Relaxed structures from a DFT study of an adlayer of OH on Al/Rh-terminated RhAl(110)

They can include metastable forms and reference structures, such as a clean host or a free molecule. Learned potentials proposed many of the starting structures, and made any amorphous part.

A slab (Al32H8O8Rh32), relaxed in rev-vdW-DF2 with the first 32 atoms held:
80
Lattice="10.3569 0 0 -3.4523 9.7646 0 0 0 22.5" pbc="T T F"
Rh 0.863 1.221 6
Al 3.452 1.221 6
Rh 6.042 1.221 6
Al 8.631 1.221 6
Al 0 3.662 6
Rh 2.589 3.662 6
Al 5.178 3.662 6
Rh 7.768 3.662 6
Rh -0.863 6.103 6
Al 1.726 6.103 6
Rh 4.315 6.103 6
Al 6.905 6.103 6
Al -1.726 8.544 6
Rh 0.863 8.544 6
Al 3.452 8.544 6
Rh 6.042 8.544 6
Al 0 0 8.114
Rh 2.589 0 8.114
Al 5.178 0 8.114
Rh 7.768 0 8.114
Rh -0.863 2.441 8.114
Al 1.726 2.441 8.114
Rh 4.315 2.441 8.114
Al 6.905 2.441 8.114
Al -1.726 4.882 8.114
Rh 0.863 4.882 8.114
Al 3.452 4.882 8.114
Rh 6.042 4.882 8.114
Rh -2.589 7.324 8.114
Al 0 7.324 8.114
Rh 2.589 7.324 8.114
Al 5.179 7.324 8.114
Rh 0.844 1.225 10.197
Al 3.444 1.213 10.191
Rh 6.032 1.228 10.223
Al 8.632 1.255 10.224
Al 0.001 3.696 10.224
Rh 2.569 3.666 10.197
Al 5.17 3.654 10.191
Rh 7.758 3.669 10.223
Rh -0.872 6.11 10.223
Al 1.727 6.138 10.224
Rh 4.296 6.107 10.197
Al 6.896 6.095 10.191
Al -1.735 8.537 10.191
Rh 6.022 8.548 10.197
Rh 0.854 8.551 10.223
Al 3.453 8.579 10.224
Rh 2.445 0.06 12.144
Rh 4.171 2.501 12.144
Rh 5.897 4.942 12.144
Rh 7.623 7.383 12.144
Rh 7.729 0.144 12.186
Rh -0.901 2.585 12.186
Rh 0.825 5.027 12.186
Rh 2.551 7.467 12.186
Al 1.681 2.42 12.511
Al 3.407 4.861 12.511
Al 5.133 7.302 12.511
Al 6.859 9.743 12.511
Al 5.124 0.041 12.591
Al 6.85 2.482 12.589
Al 8.577 4.923 12.59
Al -0.054 7.364 12.59
O 5.555 1.526 13.809
O 7.281 3.966 13.808
O -1.35 6.408 13.808
O 0.376 8.848 13.809
O 0.661 2.414 14.028
O 2.387 4.854 14.028
O 4.113 7.296 14.028
O 5.839 9.737 14.028
H 9.356 0.837 14.481
H 0.728 3.28 14.48
H 2.453 5.718 14.483
H 4.178 8.16 14.481
H 5.152 1.777 14.665
H 6.879 4.214 14.665
H -1.753 6.658 14.665
H -0.026 9.096 14.666

A slab (Al32H8O8Rh32), relaxed in rev-vdW-DF2 with the first 32 atoms held:
80
Lattice="10.3569 0 0 -3.4523 9.7646 0 0 0 22.5" pbc="T T F"
Rh 0.863 1.221 6
Al 3.452 1.221 6
Rh 6.042 1.221 6
Al 8.631 1.221 6
Al 0 3.662 6
Rh 2.589 3.662 6
Al 5.178 3.662 6
Rh 7.768 3.662 6
Rh -0.863 6.103 6
Al 1.726 6.103 6
Rh 4.315 6.103 6
Al 6.905 6.103 6
Al -1.726 8.544 6
Rh 0.863 8.544 6
Al 3.452 8.544 6
Rh 6.042 8.544 6
Al 0 0 8.114
Rh 2.589 0 8.114
Al 5.178 0 8.114
Rh 7.768 0 8.114
Rh -0.863 2.441 8.114
Al 1.726 2.441 8.114
Rh 4.315 2.441 8.114
Al 6.905 2.441 8.114
Al -1.726 4.882 8.114
Rh 0.863 4.882 8.114
Al 3.452 4.882 8.114
Rh 6.042 4.882 8.114
Rh -2.589 7.324 8.114
Al 0 7.324 8.114
Rh 2.589 7.324 8.114
Al 5.179 7.324 8.114
Al 3.443 1.211 10.211
Rh 6.041 1.23 10.199
Al 8.638 1.221 10.161
Al 0.019 3.668 10.18
Rh 2.589 3.669 10.192
Al 5.166 3.665 10.188
Rh 7.753 3.677 10.211
Rh -0.86 6.093 10.228
Rh 4.258 6.14 10.23
Al 6.903 6.109 10.192
Al -1.731 8.542 10.218
Rh 0.866 8.534 10.181
Rh 6.037 8.538 10.199
Al 3.444 8.565 10.233
Rh 0.89 1.199 10.251
Al 1.716 6.115 10.278
Rh 7.752 0.141 12.137
Rh -0.825 2.417 12.064
Rh 4.173 2.509 12.145
Rh 5.988 4.91 12.115
Rh 0.798 4.842 12.204
Rh 7.641 7.409 12.176
Rh -0.719 9.637 12.207
Rh 2.493 7.492 12.284
Al 5.156 7.319 12.444
Al 5.205 0.115 12.469
Al 3.41 4.902 12.539
Al -0.025 7.239 12.486
Al 6.878 2.514 12.591
Al 8.568 4.878 12.581
Al 1.694 2.405 12.758
Al 6.849 9.736 12.788
O 1.325 0.822 13.801
O 5.681 1.538 13.782
O 8.016 3.492 13.845
O -1.296 6.343 13.758
O 4.144 7.463 13.957
O 9.03 0.016 14.094
O 1.252 3.582 14.085
O 3.533 4.957 14.389
H 3.966 6.592 14.412
H 5.142 8.968 14.44
H 2.006 4.074 14.499
H 8.519 3.143 14.612
H 5.516 1.609 14.743
H 4.276 4.412 14.699
H -1.513 6.498 14.698
H 1.351 0.811 14.777

A slab (Al32H10O10Rh32), relaxed in rev-vdW-DF2 with the first 32 atoms held:
84
Lattice="10.3569 0 0 -3.4523 9.7646 0 0 0 22.5" pbc="T T F"
Rh 0.863 1.221 6
Al 3.452 1.221 6
Rh 6.042 1.221 6
Al 8.631 1.221 6
Al 0 3.662 6
Rh 2.589 3.662 6
Al 5.178 3.662 6
Rh 7.768 3.662 6
Rh -0.863 6.103 6
Al 1.726 6.103 6
Rh 4.315 6.103 6
Al 6.905 6.103 6
Al -1.726 8.544 6
Rh 0.863 8.544 6
Al 3.452 8.544 6
Rh 6.042 8.544 6
Al 0 0 8.114
Rh 2.589 0 8.114
Al 5.178 0 8.114
Rh 7.768 0 8.114
Rh -0.863 2.441 8.114
Al 1.726 2.441 8.114
Rh 4.315 2.441 8.114
Al 6.905 2.441 8.114
Al -1.726 4.882 8.114
Rh 0.863 4.882 8.114
Al 3.452 4.882 8.114
Rh 6.042 4.882 8.114
Rh -2.589 7.324 8.114
Al 0 7.324 8.114
Rh 2.589 7.324 8.114
Al 5.179 7.324 8.114
Rh 0.842 1.231 10.209
Al 3.432 1.219 10.182
Rh 6.021 1.231 10.209
Al 8.61 1.219 10.182
Al -0.026 3.695 10.223
Rh 2.561 3.659 10.192
Al 5.152 3.695 10.223
Rh 7.739 3.659 10.192
Rh -0.867 6.125 10.19
Al 1.743 6.104 10.203
Rh 4.312 6.125 10.19
Al 6.922 6.104 10.203
Al -1.745 8.548 10.216
Al 3.434 8.548 10.216
Rh 0.852 8.555 10.206
Rh 6.031 8.555 10.206
Rh 2.481 0.086 12.147
Rh 7.66 0.086 12.147
Rh 4.186 2.516 12.137
Rh 9.365 2.517 12.137
Rh 0.745 5.003 12.157
Rh 5.924 5.003 12.157
Rh 2.446 7.397 12.16
Rh 7.625 7.397 12.16
Al 5.137 0.079 12.594
Al 10.315 0.079 12.594
Al 1.692 2.567 12.604
Al 6.87 2.567 12.604
Al -0.146 7.341 12.577
Al 5.032 7.34 12.577
Al -1.355 4.576 13.594
Al 3.823 4.575 13.594
O 0.437 1.622 13.793
O 5.615 1.623 13.793
O 0.446 8.868 13.793
O 5.624 8.869 13.793
O 2.014 4.06 13.899
O 7.193 4.06 13.899
O -1.435 6.466 13.907
O 3.744 6.466 13.907
H 0.004 2.144 14.519
H 5.182 2.147 14.518
H 1.353 4.188 14.63
H 6.533 4.188 14.632
H 0.084 9.184 14.648
H 5.262 9.185 14.647
H -1.799 6.867 14.722
H 3.381 6.866 14.722
O -0.49 3.983 15.096
O 4.687 3.981 15.095
H -0.887 4.096 15.974
H 4.285 4.086 15.972

A slab (Al32H10O10Rh32), relaxed in rev-vdW-DF2 with the first 32 atoms held:
84
Lattice="10.3569 0 0 -3.4523 9.7646 0 0 0 22.5" pbc="T T F"
Rh 0.863 1.221 6
Al 3.452 1.221 6
Rh 6.042 1.221 6
Al 8.631 1.221 6
Al 0 3.662 6
Rh 2.589 3.662 6
Al 5.178 3.662 6
Rh 7.768 3.662 6
Rh -0.863 6.103 6
Al 1.726 6.103 6
Rh 4.315 6.103 6
Al 6.905 6.103 6
Al -1.726 8.544 6
Rh 0.863 8.544 6
Al 3.452 8.544 6
Rh 6.042 8.544 6
Al 0 0 8.114
Rh 2.589 0 8.114
Al 5.178 0 8.114
Rh 7.768 0 8.114
Rh -0.863 2.441 8.114
Al 1.726 2.441 8.114
Rh 4.315 2.441 8.114
Al 6.905 2.441 8.114
Al -1.726 4.882 8.114
Rh 0.863 4.882 8.114
Al 3.452 4.882 8.114
Rh 6.042 4.882 8.114
Rh -2.589 7.324 8.114
Al 0 7.324 8.114
Rh 2.589 7.324 8.114
Al 5.179 7.324 8.114
Rh 0.857 1.239 10.187
Al 3.442 1.237 10.182
Rh 6.033 1.227 10.16
Al 8.629 1.209 10.23
Al -0.031 3.685 10.231
Rh 2.579 3.653 10.212
Al 5.143 3.689 10.243
Rh 7.753 3.657 10.175
Rh -0.867 6.126 10.196
Al 1.741 6.099 10.196
Rh 4.311 6.123 10.187
Al 6.913 6.107 10.174
Rh 0.849 8.54 10.197
Al -1.777 8.558 10.219
Rh 5.988 8.568 10.215
Al 3.429 8.558 10.251
Rh 2.479 0.081 12.136
Rh 5.96 5.016 12.139
Rh 7.596 7.395 12.144
Rh 7.544 0.18 12.239
Rh 4.356 2.382 12.197
Rh 9.4 2.514 12.157
Rh 0.781 4.97 12.152
Rh 2.465 7.338 12.168
Al 6.915 2.657 12.482
Al 1.607 9.706 12.459
Al 1.704 2.462 12.586
Al -0.169 7.266 12.579
Al 5.072 7.438 12.556
Al -1.334 4.597 13.619
Al 3.92 4.564 13.576
Al -3.045 9.537 13.578
O 0.337 8.737 13.737
O 2.118 3.967 13.82
O 3.798 6.462 13.844
O 0.355 1.655 13.868
O 7.224 4.052 13.881
O -1.454 6.474 13.869
O 5.483 8.996 13.86
H -0.252 8.98 14.495
H 0 2.246 14.591
H 1.505 4.119 14.586
H 6.518 4.193 14.578
H -1.794 7.05 14.605
H 3.54 6.776 14.735
H 5.066 9.107 14.737
O -0.447 3.98 15.092
O -2.238 8.873 15.07
O 4.739 4.242 15.152
H 4.594 3.352 15.513
H -0.781 4.173 15.983
H -2.448 9.205 15.957

A slab (Al32H10O10Rh32), relaxed in rev-vdW-DF2 with the first 32 atoms held:
84
Lattice="10.3569 0 0 -3.4523 9.7646 0 0 0 22.5" pbc="T T F"
Rh 0.863 1.221 6
Al 3.452 1.221 6
Rh 6.042 1.221 6
Al 8.631 1.221 6
Al 0 3.662 6
Rh 2.589 3.662 6
Al 5.178 3.662 6
Rh 7.768 3.662 6
Rh -0.863 6.103 6
Al 1.726 6.103 6
Rh 4.315 6.103 6
Al 6.905 6.103 6
Al -1.726 8.544 6
Rh 0.863 8.544 6
Al 3.452 8.544 6
Rh 6.042 8.544 6
Al 0 0 8.114
Rh 2.589 0 8.114
Al 5.178 0 8.114
Rh 7.768 0 8.114
Rh -0.863 2.441 8.114
Al 1.726 2.441 8.114
Rh 4.315 2.441 8.114
Al 6.905 2.441 8.114
Al -1.726 4.882 8.114
Rh 0.863 4.882 8.114
Al 3.452 4.882 8.114
Rh 6.042 4.882 8.114
Rh -2.589 7.324 8.114
Al 0 7.324 8.114
Rh 2.589 7.324 8.114
Al 5.179 7.324 8.114
Rh 0.834 1.221 10.19
Al 3.418 1.245 10.207
Rh 6.018 1.229 10.209
Al 8.614 1.226 10.198
Al -0.004 3.665 10.228
Rh 2.579 3.689 10.19
Al 5.176 3.691 10.194
Rh 7.75 3.659 10.192
Rh -0.866 6.12 10.192
Al 1.716 6.117 10.198
Rh 4.307 6.119 10.205
Al 6.917 6.094 10.224
Al -1.755 8.536 10.194
Rh 6.024 8.547 10.205
Rh 0.847 8.564 10.209
Al 3.438 8.554 10.202
Rh 2.459 0.072 12.135
Rh 7.655 0.088 12.149
Rh 4.204 2.541 12.135
Rh 2.469 7.4 12.149
Rh 9.358 2.54 12.162
Rh 0.724 4.978 12.162
Rh 5.917 4.979 12.158
Rh 7.635 7.409 12.158
Al 5.116 0.045 12.597
Al -0.021 0.155 12.615
Al 6.844 2.527 12.598
Al 3.299 4.85 12.616
Al -0.101 7.353 12.599
Al 5.089 7.387 12.554
Al 2.138 2.15 13.594
Al -1.358 4.622 13.595
O 5.535 1.535 13.793
O 3.863 6.368 13.781
O 0.398 8.917 13.793
O 5.64 8.881 13.781
O 0.339 1.655 13.938
O 2.004 4.011 13.938
O 7.193 4.059 13.903
O -1.428 6.513 13.905
H 4.884 1.73 14.52
H -0.003 9.466 14.521
H -0.167 2.206 14.592
H 1.313 4.303 14.589
H 3.47 6.613 14.645
H 5.277 9.17 14.644
H 6.691 4.189 14.733
H -1.723 6.944 14.732
O 3.031 1.518 15.062
O -0.543 4.046 15.127
H 2.71 1.749 15.949
H -0.875 4.289 16.006

A slab (Al32H10O10Rh32), relaxed in rev-vdW-DF2 with the first 32 atoms held:
84
Lattice="10.3569 0 0 -3.4523 9.7646 0 0 0 22.5" pbc="T T F"
Rh 0.863 1.221 6
Al 3.452 1.221 6
Rh 6.042 1.221 6
Al 8.631 1.221 6
Al 0 3.662 6
Rh 2.589 3.662 6
Al 5.178 3.662 6
Rh 7.768 3.662 6
Rh -0.863 6.103 6
Al 1.726 6.103 6
Rh 4.315 6.103 6
Al 6.905 6.103 6
Al -1.726 8.544 6
Rh 0.863 8.544 6
Al 3.452 8.544 6
Rh 6.042 8.544 6
Al 0 0 8.114
Rh 2.589 0 8.114
Al 5.178 0 8.114
Rh 7.768 0 8.114
Rh -0.863 2.441 8.114
Al 1.726 2.441 8.114
Rh 4.315 2.441 8.114
Al 6.905 2.441 8.114
Al -1.726 4.882 8.114
Rh 0.863 4.882 8.114
Al 3.452 4.882 8.114
Rh 6.042 4.882 8.114
Rh -2.589 7.324 8.114
Al 0 7.324 8.114
Rh 2.589 7.324 8.114
Al 5.179 7.324 8.114
Rh 0.871 1.213 10.164
Al 3.467 1.221 10.244
Rh 6.035 1.223 10.219
Rh 2.632 3.623 10.199
Rh 7.801 3.62 10.216
Al -0.008 3.657 10.229
Al 5.186 3.667 10.21
Rh -0.846 6.108 10.182
Al 1.748 6.064 10.194
Rh 4.343 6.101 10.176
Al 6.929 6.084 10.174
Rh 6.025 8.549 10.208
Al -1.719 8.555 10.184
Rh 0.843 8.559 10.247
Al 3.455 8.56 10.188
Al 8.642 1.213 10.277
Rh 6.189 4.859 12.107
Rh -2.519 7.251 12.105
Rh 2.628 7.25 12.109
Rh 2.412 0.095 12.203
Rh 4.482 2.419 12.222
Rh 0.992 4.812 12.155
Rh 4.304 9.687 12.214
Rh -0.576 2.305 12.253
Al 1.951 2.545 12.519
Al -0.046 7.161 12.52
Al 6.83 9.641 12.499
Al 1.609 9.652 12.506
Al 7.227 2.617 12.605
Al 5.135 7.214 12.582
Al 8.324 5.299 13.64
Al 3.045 5.28 13.661
O 6.388 8.148 13.746
O 0.33 8.635 13.659
O 5.958 2.407 13.928
O 3.161 3.409 13.922
O 8.557 3.437 13.878
O -0.246 5.829 13.922
O 4.878 5.754 13.878
O 2.79 9.677 13.965
H 6.035 1.5 14.325
H 2.879 8.802 14.39
H 3.811 3 14.536
H 6.814 7.676 14.506
H 5.547 5.629 14.605
H 0.498 5.739 14.602
H 0.248 8.656 14.631
H 8.585 3.053 14.774
O 2.148 5.789 15.148
O 7.39 5.833 15.104
H 2.327 5.342 15.991
H 7.724 5.692 16.004

A slab (Al32H12O12Rh32), relaxed in rev-vdW-DF2 with the first 32 atoms held:
88
Lattice="10.3569 0 0 -3.4523 9.7646 0 0 0 22.5" pbc="T T F"
Rh 0.863 1.221 6
Al 3.452 1.221 6
Rh 6.042 1.221 6
Al 8.631 1.221 6
Al 0 3.662 6
Rh 2.589 3.662 6
Al 5.178 3.662 6
Rh 7.768 3.662 6
Rh -0.863 6.103 6
Al 1.726 6.103 6
Rh 4.315 6.103 6
Al 6.905 6.103 6
Al -1.726 8.544 6
Rh 0.863 8.544 6
Al 3.452 8.544 6
Rh 6.042 8.544 6
Al 0 0 8.114
Rh 2.589 0 8.114
Al 5.178 0 8.114
Rh 7.768 0 8.114
Rh -0.863 2.441 8.114
Al 1.726 2.441 8.114
Rh 4.315 2.441 8.114
Al 6.905 2.441 8.114
Al -1.726 4.882 8.114
Rh 0.863 4.882 8.114
Al 3.452 4.882 8.114
Rh 6.042 4.882 8.114
Rh -2.589 7.324 8.114
Al 0 7.324 8.114
Rh 2.589 7.324 8.114
Al 5.179 7.324 8.114
Rh 0.863 1.24 10.189
Al 3.461 1.215 10.178
Rh 6.041 1.24 10.189
Al 8.639 1.214 10.178
Al -0.039 3.689 10.244
Rh 2.571 3.656 10.189
Al 5.14 3.689 10.244
Rh 7.749 3.656 10.188
Rh -0.864 6.122 10.189
Al 1.735 6.097 10.178
Rh 4.315 6.122 10.189
Al 6.913 6.097 10.178
Rh 0.845 8.538 10.188
Rh 6.024 8.538 10.189
Al -1.765 8.571 10.244
Al 3.414 8.572 10.244
Rh 2.514 0.113 12.146
Rh 7.692 0.112 12.147
Rh 4.184 2.475 12.147
Rh 9.362 2.474 12.146
Rh 0.787 4.995 12.147
Rh 5.967 4.995 12.146
Rh 2.457 7.357 12.146
Rh 7.637 7.357 12.147
Al 1.633 2.507 12.573
Al 6.811 2.507 12.572
Al -0.093 7.389 12.572
Al 5.085 7.39 12.572
Al -1.336 4.605 13.556
Al 3.843 4.606 13.555
Al -3.062 9.488 13.555
Al 2.116 9.487 13.556
O 0.34 1.612 13.845
O 5.519 1.611 13.848
O 2.046 4.024 13.847
O 7.225 4.024 13.845
O -1.386 6.493 13.848
O 3.792 6.494 13.845
O 0.32 8.906 13.845
O 5.499 8.907 13.847
H -0.02 2.177 14.581
H 5.16 2.174 14.585
H 1.395 4.175 14.584
H 6.571 4.175 14.58
H -1.745 7.056 14.585
H 3.432 7.059 14.581
H -0.334 9.057 14.581
H 4.848 9.057 14.584
O -0.474 3.992 15.054
O 4.708 3.998 15.054
O -2.197 8.88 15.054
O 2.978 8.874 15.055
H -0.81 4.225 15.935
H 4.379 4.241 15.934
H -2.527 9.12 15.934
H 2.642 9.106 15.935

A slab (Al32H12O12Rh32), relaxed in rev-vdW-DF2 with the first 32 atoms held:
88
Lattice="10.3569 0 0 -3.4523 9.7646 0 0 0 22.5" pbc="T T F"
Rh 0.863 1.221 6
Al 3.452 1.221 6
Rh 6.042 1.221 6
Al 8.631 1.221 6
Al 0 3.662 6
Rh 2.589 3.662 6
Al 5.178 3.662 6
Rh 7.768 3.662 6
Rh -0.863 6.103 6
Al 1.726 6.103 6
Rh 4.315 6.103 6
Al 6.905 6.103 6
Al -1.726 8.544 6
Rh 0.863 8.544 6
Al 3.452 8.544 6
Rh 6.042 8.544 6
Al 0 0 8.114
Rh 2.589 0 8.114
Al 5.178 0 8.114
Rh 7.768 0 8.114
Rh -0.863 2.441 8.114
Al 1.726 2.441 8.114
Rh 4.315 2.441 8.114
Al 6.905 2.441 8.114
Al -1.726 4.882 8.114
Rh 0.863 4.882 8.114
Al 3.452 4.882 8.114
Rh 6.042 4.882 8.114
Rh -2.589 7.324 8.114
Al 0 7.324 8.114
Rh 2.589 7.324 8.114
Al 5.179 7.324 8.114
Rh 0.877 1.208 10.231
Al 3.464 1.201 10.227
Rh 6.03 1.239 10.187
Al 8.619 1.233 10.165
Rh 2.584 3.646 10.178
Al -0.028 3.665 10.191
Al 5.149 3.701 10.225
Rh 7.741 3.667 10.188
Rh -0.869 6.108 10.178
Al 1.736 6.092 10.195
Al 6.914 6.114 10.183
Rh 4.286 6.155 10.203
Rh 0.847 8.525 10.201
Al 3.404 8.565 10.244
Rh 6.032 8.564 10.2
Al -1.732 8.567 10.261
Rh 7.65 0.122 12.127
Rh 9.389 2.503 12.127
Rh 0.757 4.9 12.1
Rh 5.929 5.025 12.139
Rh 4.23 2.545 12.15
Rh 2.467 7.333 12.182
Rh 7.594 7.378 12.159
Rh 2.624 0.075 12.25
Al 1.746 2.555 12.549
Al -0.246 7.227 12.466
Al 10.328 0.015 12.57
Al 6.904 2.585 12.586
Al 5.044 7.386 12.581
Al -1.332 4.545 13.585
Al 3.834 4.643 13.591
Al 5.671 0.067 13.668
O 0.512 1.538 13.704
O 7.227 4.101 13.845
O -1.594 6.392 13.817
O 5.541 8.895 13.757
O 5.704 1.913 13.901
O 2.036 4.06 13.883
O 3.825 6.536 13.899
O 0.93 7.342 13.905
O 3.894 0.023 14.071
H 1.023 6.443 14.277
H 0.132 1.928 14.524
H 0.295 8.904 14.465
H 4.917 9.144 14.496
H 5.274 2.511 14.582
H 1.37 4.125 14.624
H 6.599 4.249 14.595
H 3.48 7.135 14.613
H -1.743 6.81 14.685
O -0.419 4.077 15.092
O 4.704 4.067 15.097
O 3.137 9.091 15.065
H -0.806 4.165 15.977
H 4.306 4.165 15.976
H 2.856 9.331 15.963

A slab (Al32H12O12Rh32), relaxed in rev-vdW-DF2 with the first 32 atoms held:
88
Lattice="10.3569 0 0 -3.4523 9.7646 0 0 0 22.5" pbc="T T F"
Rh 0.863 1.221 6
Al 3.452 1.221 6
Rh 6.042 1.221 6
Al 8.631 1.221 6
Al 0 3.662 6
Rh 2.589 3.662 6
Al 5.178 3.662 6
Rh 7.768 3.662 6
Rh -0.863 6.103 6
Al 1.726 6.103 6
Rh 4.315 6.103 6
Al 6.905 6.103 6
Al -1.726 8.544 6
Rh 0.863 8.544 6
Al 3.452 8.544 6
Rh 6.042 8.544 6
Al 0 0 8.114
Rh 2.589 0 8.114
Al 5.178 0 8.114
Rh 7.768 0 8.114
Rh -0.863 2.441 8.114
Al 1.726 2.441 8.114
Rh 4.315 2.441 8.114
Al 6.905 2.441 8.114
Al -1.726 4.882 8.114
Rh 0.863 4.882 8.114
Al 3.452 4.882 8.114
Rh 6.042 4.882 8.114
Rh -2.589 7.324 8.114
Al 0 7.324 8.114
Rh 2.589 7.324 8.114
Al 5.179 7.324 8.114
Rh 0.859 1.237 10.192
Al 3.455 1.22 10.163
Rh 6.04 1.238 10.191
Al 8.64 1.212 10.184
Rh 2.546 3.67 10.204
Al 5.131 3.679 10.236
Rh 7.752 3.658 10.187
Rh -0.873 6.125 10.164
Al 1.73 6.087 10.202
Rh 4.32 6.114 10.185
Al 6.915 6.102 10.201
Rh 0.854 8.544 10.169
Rh 6.042 8.52 10.197
Al 3.423 8.57 10.235
Al -0.04 3.695 10.251
Al -1.782 8.558 10.28
Rh 2.529 0.131 12.142
Rh 7.709 0.088 12.147
Rh 4.147 2.473 12.14
Rh 9.358 2.482 12.14
Rh 5.96 4.949 12.139
Rh 2.507 7.357 12.139
Rh 0.652 5.053 12.19
Rh 7.72 7.244 12.24
Al -0.003 7.484 12.408
Al 6.756 2.401 12.554
Al 1.61 2.547 12.569
Al 5.144 7.373 12.554
Al 3.807 4.588 13.546
Al 2.125 9.435 13.584
Al -2.992 9.493 13.562
Al -1.449 4.659 13.652
O 5.45 1.541 13.833
O 0.335 1.632 13.825
O 7.178 3.807 13.798
O 1.984 4.071 13.825
O 3.835 6.481 13.822
O 0.331 8.862 13.834
O 5.574 8.881 13.824
O -2.158 6.232 14.203
H 6.51 4.008 14.51
H -0.376 9.008 14.533
H 5.108 2.096 14.581
H -0.034 2.204 14.555
H 1.351 4.185 14.583
H 3.485 7.055 14.559
H 4.949 9.023 14.582
H -1.858 6.939 14.804
O 4.657 3.951 15.032
O -0.509 3.948 15.066
O 3.009 8.827 15.063
O -2.091 9.005 15.073
H 4.436 4.292 15.914
H -2.282 9.45 15.913
H -0.843 4.139 15.958
H 2.657 9.004 15.951

A slab (Al32H12O12Rh32), relaxed in rev-vdW-DF2 with the first 32 atoms held:
88
Lattice="10.3569 0 0 -3.4523 9.7646 0 0 0 22.5" pbc="T T F"
Rh 0.863 1.221 6
Al 3.452 1.221 6
Rh 6.042 1.221 6
Al 8.631 1.221 6
Al 0 3.662 6
Rh 2.589 3.662 6
Al 5.178 3.662 6
Rh 7.768 3.662 6
Rh -0.863 6.103 6
Al 1.726 6.103 6
Rh 4.315 6.103 6
Al 6.905 6.103 6
Al -1.726 8.544 6
Rh 0.863 8.544 6
Al 3.452 8.544 6
Rh 6.042 8.544 6
Al 0 0 8.114
Rh 2.589 0 8.114
Al 5.178 0 8.114
Rh 7.768 0 8.114
Rh -0.863 2.441 8.114
Al 1.726 2.441 8.114
Rh 4.315 2.441 8.114
Al 6.905 2.441 8.114
Al -1.726 4.882 8.114
Rh 0.863 4.882 8.114
Al 3.452 4.882 8.114
Rh 6.042 4.882 8.114
Rh -2.589 7.324 8.114
Al 0 7.324 8.114
Rh 2.589 7.324 8.114
Al 5.179 7.324 8.114
Al 3.477 1.204 10.207
Rh 6.05 1.215 10.171
Rh 2.594 3.641 10.185
Rh 7.791 3.633 10.173
Al -0.008 3.669 10.223
Al 5.177 3.676 10.224
Rh -0.847 6.104 10.185
Al 1.761 6.082 10.216
Rh 4.356 6.09 10.192
Al 6.937 6.071 10.207
Rh 0.849 8.535 10.191
Rh 6.036 8.546 10.204
Al -1.721 8.553 10.176
Al 3.438 8.562 10.174
Rh 0.856 1.22 10.253
Al 8.633 1.2 10.303
Rh 4.447 2.311 12.132
Rh 6.264 4.762 12.148
Rh -2.471 7.257 12.106
Rh 2.722 7.268 12.124
Rh -0.85 9.751 12.138
Rh -0.836 2.535 12.249
Rh 0.98 4.832 12.156
Rh 4.26 9.611 12.208
Al 6.943 2.34 12.477
Al 1.868 2.529 12.527
Al 5.244 7.174 12.55
Al 0.104 7.307 12.478
Al 6.821 9.746 12.509
Al 3.108 5.132 13.578
O 1.111 1.074 13.655
Al -1.854 5.401 13.695
O 6.46 8.187 13.708
O 0.547 8.81 13.666
O 3.157 3.236 13.829
O 4.933 5.684 13.818
Al 5.215 0.635 13.907
O -0.119 6.084 13.935
O 8.913 3.68 14.086
O 6.718 2.01 14.345
O 3.14 9.289 14.315
H 8.148 3.222 14.497
H 6.876 7.708 14.477
H 2.969 8.337 14.45
H 0.071 8.731 14.519
H 1.361 0.939 14.594
H 3.511 2.622 14.557
H 5.565 5.612 14.581
H 0.652 5.896 14.567
H 7.365 1.361 14.699
O 2.276 5.719 15.07
O 7.457 5.992 15.072
O 4.131 1.2 15.26
H 2.429 5.302 15.933
H 4.631 1.508 16.034
H 7.742 5.801 15.981

A slab (Al32H14O14Rh32), relaxed in rev-vdW-DF2 with the first 32 atoms held:
92
Lattice="10.3569 0 0 -3.4523 9.7646 0 0 0 22.5" pbc="T T F"
Rh 0.863 1.221 6
Al 3.452 1.221 6
Rh 6.042 1.221 6
Al 8.631 1.221 6
Al 0 3.662 6
Rh 2.589 3.662 6
Al 5.178 3.662 6
Rh 7.768 3.662 6
Rh -0.863 6.103 6
Al 1.726 6.103 6
Rh 4.315 6.103 6
Al 6.905 6.103 6
Al -1.726 8.544 6
Rh 0.863 8.544 6
Al 3.452 8.544 6
Rh 6.042 8.544 6
Al 0 0 8.114
Rh 2.589 0 8.114
Al 5.178 0 8.114
Rh 7.768 0 8.114
Rh -0.863 2.441 8.114
Al 1.726 2.441 8.114
Rh 4.315 2.441 8.114
Al 6.905 2.441 8.114
Al -1.726 4.882 8.114
Rh 0.863 4.882 8.114
Al 3.452 4.882 8.114
Rh 6.042 4.882 8.114
Rh -2.589 7.324 8.114
Al 0 7.324 8.114
Rh 2.589 7.324 8.114
Al 5.179 7.324 8.114
Rh 0.869 1.186 10.187
Rh 6.029 1.236 10.191
Al 3.422 1.267 10.217
Al 0.011 3.624 10.195
Rh 2.566 3.705 10.191
Al 5.179 3.656 10.186
Rh 7.781 3.666 10.183
Rh -0.857 6.068 10.187
Al 1.696 6.149 10.216
Rh 4.303 6.119 10.191
Al -1.715 8.507 10.195
Al 3.453 8.538 10.186
Rh 6.054 8.549 10.183
Rh 0.839 8.588 10.191
Al 8.611 1.247 10.268
Al 6.885 6.129 10.268
Rh 2.564 0.009 12.114
Rh 7.625 0.024 12.148
Rh 4.173 2.562 12.134
Rh 0.839 4.889 12.112
Rh 5.9 4.907 12.147
Rh 2.444 7.445 12.134
Rh -0.817 2.473 12.204
Rh -2.543 7.355 12.204
Al 8.452 4.789 12.472
Al 6.723 9.67 12.472
Al 5.158 0.172 12.556
Al 3.432 5.054 12.553
Al 7.3 2.077 13.591
Al 5.57 6.956 13.591
O 1.083 0.435 13.781
O 5.465 1.674 13.826
Al 1.876 2.236 13.832
O 7.234 3.952 13.81
O 2.34 4.141 13.834
O -0.638 5.322 13.779
O 3.735 6.553 13.826
Al 0.15 7.126 13.835
O 5.504 8.831 13.809
O 0.61 9.031 13.84
H -0.324 4.514 14.29
H -2.053 9.39 14.288
O 0.216 2.82 14.381
O -1.512 7.704 14.382
H 4.782 1.826 14.542
H 3.049 6.705 14.54
H 6.942 4.539 14.559
H 1.996 4.705 14.573
H 5.214 9.417 14.559
H 0.26 9.601 14.572
H -0.418 2.211 14.823
H -2.146 7.094 14.824
O 8.117 1.442 15.088
O 3.07 1.702 15.116
O 6.389 6.324 15.088
O 1.342 6.591 15.119
H 7.721 1.589 15.962
H 2.93 2.037 16.016
H 5.993 6.468 15.962
H 1.219 6.954 16.01
